Relaxed structures: P42/mnm GeO2(100) on P-3m1 Tm2O2S(01-11)

4 cells of GeO2(100) on 2 of Tm2O2S(01-11), with [012] along [2-1-10]; the film is strained by +3.7% and +2.1% in the plane and −2.9% along its normal. The learned potential PET-MAD placed the film on the substrate, for up to three pairs of terminations. DFT then relaxed up to 6 Å on each side of the interface, with the rest of the substrate held and the rest of the film rigid, and the same atoms of each slab alone.

The interface (32 Ge, 92 O, 14 S and 28 Tm atoms), relaxed in r2SCAN+rVV10:
166
Lattice="-7.4109 0 0 1.8527 -7.2256 0 0 0 51.2" pbc="T T F"
O -3.705 -2.661 6.784
O 0 -2.661 6.784
S -3.704 -5.898 7.407
S 0.001 -5.898 7.407
Tm -5.559 -3.677 7.427
Tm -1.853 -3.677 7.427
Tm -3.707 -0.739 7.818
Tm -0.001 -0.739 7.818
O -5.558 -1.711 8.565
O -1.853 -1.711 8.565
O -5.557 -4.208 9.626
O -1.851 -4.208 9.626
Tm -3.705 -5.208 10.37
Tm 0 -5.208 10.37
S -3.705 -0.077 10.567
S 0 -0.077 10.567
Tm -5.557 -2.202 10.724
Tm -1.851 -2.202 10.724
O -3.704 -3.213 11.432
O 0.002 -3.213 11.432
O -3.705 -5.65 12.659
O 0 -5.65 12.659
Tm -5.558 -6.631 13.367
Tm -1.853 -6.631 13.367
S -5.558 -1.525 13.51
S -1.853 -1.525 13.51
Tm -3.705 -3.645 13.653
Tm 0 -3.645 13.653
O -5.558 -4.626 14.361
O -1.853 -4.626 14.361
O -5.558 -7.075 15.534
O -1.853 -7.075 15.534
Tm -5.558 -0.831 16.242
Tm -1.853 -0.831 16.242
S -3.705 -2.95 16.385
S 0 -2.95 16.385
Tm -5.558 -5.07 16.528
Tm -1.853 -5.07 16.528
O -3.705 -6.051 17.236
O 0 -6.051 17.236
O -5.558 -1.275 18.41
O -1.853 -1.275 18.41
Tm -3.705 -2.256 19.117
Tm 0 -2.256 19.117
S -5.558 -4.375 19.26
S -1.853 -4.375 19.26
Tm -3.705 -6.495 19.404
Tm 0 -6.495 19.404
O -3.705 -0.25 20.111
O 0 -0.25 20.111
O -3.691 -2.7 21.27
O -0.001 -2.711 21.285
Tm -5.533 -3.677 21.971
Tm -1.878 -3.685 22.014
S -3.695 -5.818 22.151
S -0.002 -5.76 22.152
Tm -3.689 -0.686 22.282
Tm 0.013 -0.717 22.276
O -5.527 -1.677 22.969
O -1.848 -1.702 22.971
O -5.429 -4.137 24.108
O -2.035 -4.102 24.27
Tm 0.023 -5.02 24.823
S 1.789 -7.222 24.93
Tm -3.786 -5.239 24.945
S -1.752 -7.186 25.002
Tm -5.506 -2.135 25.129
Tm -1.748 -2.1 25.14
O 0.071 -2.984 25.478
O -4.267 -3.603 26.407
O 0.141 -4.994 27.193
O -4.672 -1.243 27.225
O -1.965 -2.963 27.33
O -4.762 -6.48 27.479
Ge -3.782 -2.798 27.948
Ge 1.062 -6.165 28.293
Ge -1.267 -4.364 28.282
Ge -5.942 -0.728 28.351
O -3.054 -4.365 28.965
O -5.408 -2.533 29.046
O -0.33 -0.722 28.977
O -0.726 -6.096 29.061
O -0.458 -3.36 29.53
O -2.826 -1.545 29.458
O -3.235 -6.966 29.589
O -5.576 -5.12 29.558
Ge -1.164 -1.772 30.325
Ge -1.537 -7.214 30.356
Ge -3.843 -5.341 30.388
Ge -6.174 -3.524 30.409
O -2.179 -5.59 31.233
O -4.49 -3.781 31.238
O -6.852 -1.96 31.22
O -1.722 -0.183 31.22
O -4.742 -6.492 31.634
O 0.355 -4.681 31.648
O -1.972 -2.892 31.628
O -4.285 -1.093 31.639
Ge 0.996 -6.263 32.503
Ge -1.32 -4.456 32.503
Ge -3.636 -2.65 32.503
Ge -5.952 -0.843 32.503
O -0.67 -6.016 33.384
O -2.986 -4.209 33.384
O -5.302 -2.403 33.384
O -0.207 -0.597 33.384
O -3.217 -6.918 33.76
O -5.533 -5.112 33.76
O -0.438 -3.306 33.76
O -2.754 -1.499 33.76
Ge -1.551 -7.166 34.641
Ge -3.867 -5.36 34.641
Ge -6.183 -3.554 34.641
Ge -1.088 -1.747 34.641
O -2.201 -5.606 35.521
O -4.517 -3.8 35.521
O -6.833 -1.993 35.521
O -1.738 -0.187 35.521
O -4.749 -6.509 35.898
O 0.346 -4.703 35.898
O -1.97 -2.896 35.898
O -4.286 -1.09 35.898
Ge 0.996 -6.263 36.777
Ge -1.32 -4.456 36.777
Ge -3.636 -2.65 36.777
Ge -5.952 -0.843 36.777
O -0.67 -6.016 37.658
O -2.986 -4.209 37.658
O -5.302 -2.403 37.658
O -0.207 -0.597 37.658
O -3.217 -6.918 38.034
O -5.533 -5.112 38.034
O -0.438 -3.306 38.034
O -2.754 -1.499 38.034
Ge -1.551 -7.166 38.915
Ge -3.867 -5.36 38.915
Ge -6.183 -3.554 38.915
Ge -1.088 -1.747 38.915
O -2.203 -5.603 39.794
O -4.519 -3.797 39.794
O -6.835 -1.99 39.794
O -1.74 -0.184 39.794
O -4.748 -6.506 40.176
O 0.347 -4.7 40.176
O -1.969 -2.893 40.176
O -4.285 -1.087 40.176
Ge 0.999 -6.259 41.048
Ge -1.317 -4.452 41.048
Ge -3.633 -2.646 41.048
Ge -5.949 -0.84 41.048
O -0.702 -6.054 41.902
O -3.018 -4.247 41.902
O -5.334 -2.441 41.902
O -0.239 -0.635 41.902
O -3.307 -7.04 42.386
O -5.623 -5.234 42.386
O -0.528 -3.428 42.386
O -2.844 -1.621 42.386
Ge -1.51 -7.08 43.189
Ge -3.826 -5.274 43.189
Ge -6.142 -3.468 43.189
Ge -1.047 -1.661 43.189
O -2.375 -5.795 44.162
O -4.691 -3.989 44.162
O 0.404 -2.182 44.162
O -1.912 -0.376 44.162

The strained slab of P42/mnm GeO2(100) alone (32 Ge and 64 O atoms), relaxed in r2SCAN+rVV10:
96
Lattice="-7.4109 0 0 1.8527 -7.2256 0 0 0 30.24" pbc="T T F"
O -4.87 -6.638 6.667
O 0.225 -4.832 6.668
O -2.091 -3.026 6.667
O -4.406 -1.219 6.667
Ge 1.09 -6.117 7.642
Ge -1.226 -4.311 7.641
Ge -3.542 -2.504 7.641
Ge -5.858 -0.698 7.641
O -0.707 -6.078 8.443
O -3.022 -4.271 8.444
O -5.338 -2.464 8.444
O -0.243 -0.659 8.444
O -3.196 -6.897 8.928
O -5.512 -5.09 8.928
O -0.418 -3.284 8.928
O -2.734 -1.478 8.928
Ge -1.495 -7.102 9.781
Ge -3.811 -5.295 9.781
Ge -6.127 -3.488 9.781
Ge -1.032 -1.683 9.781
O -2.147 -5.543 10.654
O -4.463 -3.736 10.653
O -6.779 -1.93 10.654
O -1.684 -0.124 10.654
O -4.697 -6.445 11.035
O 0.398 -4.639 11.035
O -1.917 -2.832 11.036
O -4.233 -1.025 11.036
Ge 1.05 -6.202 11.914
Ge -1.266 -4.396 11.914
Ge -3.582 -2.589 11.914
Ge -5.898 -0.783 11.914
O -0.616 -5.955 12.795
O -2.932 -4.149 12.795
O -5.247 -2.342 12.795
O -0.152 -0.536 12.795
O -3.163 -6.857 13.171
O -5.479 -5.051 13.171
O -0.384 -3.245 13.171
O -2.7 -1.438 13.171
Ge -1.497 -7.106 14.052
Ge -3.813 -5.299 14.052
Ge -6.129 -3.493 14.052
Ge -1.034 -1.686 14.052
O -2.147 -5.545 14.932
O -4.463 -3.739 14.932
O -6.779 -1.932 14.932
O -1.684 -0.126 14.932
O -4.695 -6.448 15.309
O 0.4 -4.642 15.309
O -1.916 -2.835 15.309
O -4.232 -1.029 15.309
Ge 1.05 -6.202 16.188
Ge -1.266 -4.396 16.188
Ge -3.582 -2.589 16.188
Ge -5.898 -0.783 16.188
O -0.616 -5.955 17.069
O -2.932 -4.149 17.069
O -5.247 -2.342 17.069
O -0.152 -0.536 17.069
O -3.163 -6.857 17.445
O -5.479 -5.051 17.445
O -0.384 -3.245 17.445
O -2.7 -1.438 17.445
Ge -1.497 -7.106 18.326
Ge -3.813 -5.299 18.326
Ge -6.129 -3.493 18.326
Ge -1.034 -1.686 18.326
O -2.149 -5.542 19.205
O -4.464 -3.736 19.205
O -6.78 -1.93 19.205
O -1.685 -0.123 19.205
O -4.694 -6.446 19.587
O 0.401 -4.639 19.587
O -1.915 -2.833 19.587
O -4.231 -1.026 19.587
Ge 1.053 -6.198 20.459
Ge -1.263 -4.391 20.459
Ge -3.579 -2.585 20.459
Ge -5.895 -0.779 20.459
O -0.648 -5.993 21.313
O -2.964 -4.187 21.313
O -5.279 -2.38 21.313
O -0.185 -0.574 21.313
O -3.253 -6.979 21.797
O -5.569 -5.173 21.797
O -0.474 -3.367 21.797
O -2.79 -1.56 21.797
Ge -1.456 -7.02 22.599
Ge -3.772 -5.213 22.599
Ge -6.088 -3.407 22.599
Ge -0.993 -1.601 22.599
O -2.321 -5.734 23.573
O -4.636 -3.928 23.573
O 0.458 -2.121 23.573
O -1.857 -0.315 23.573
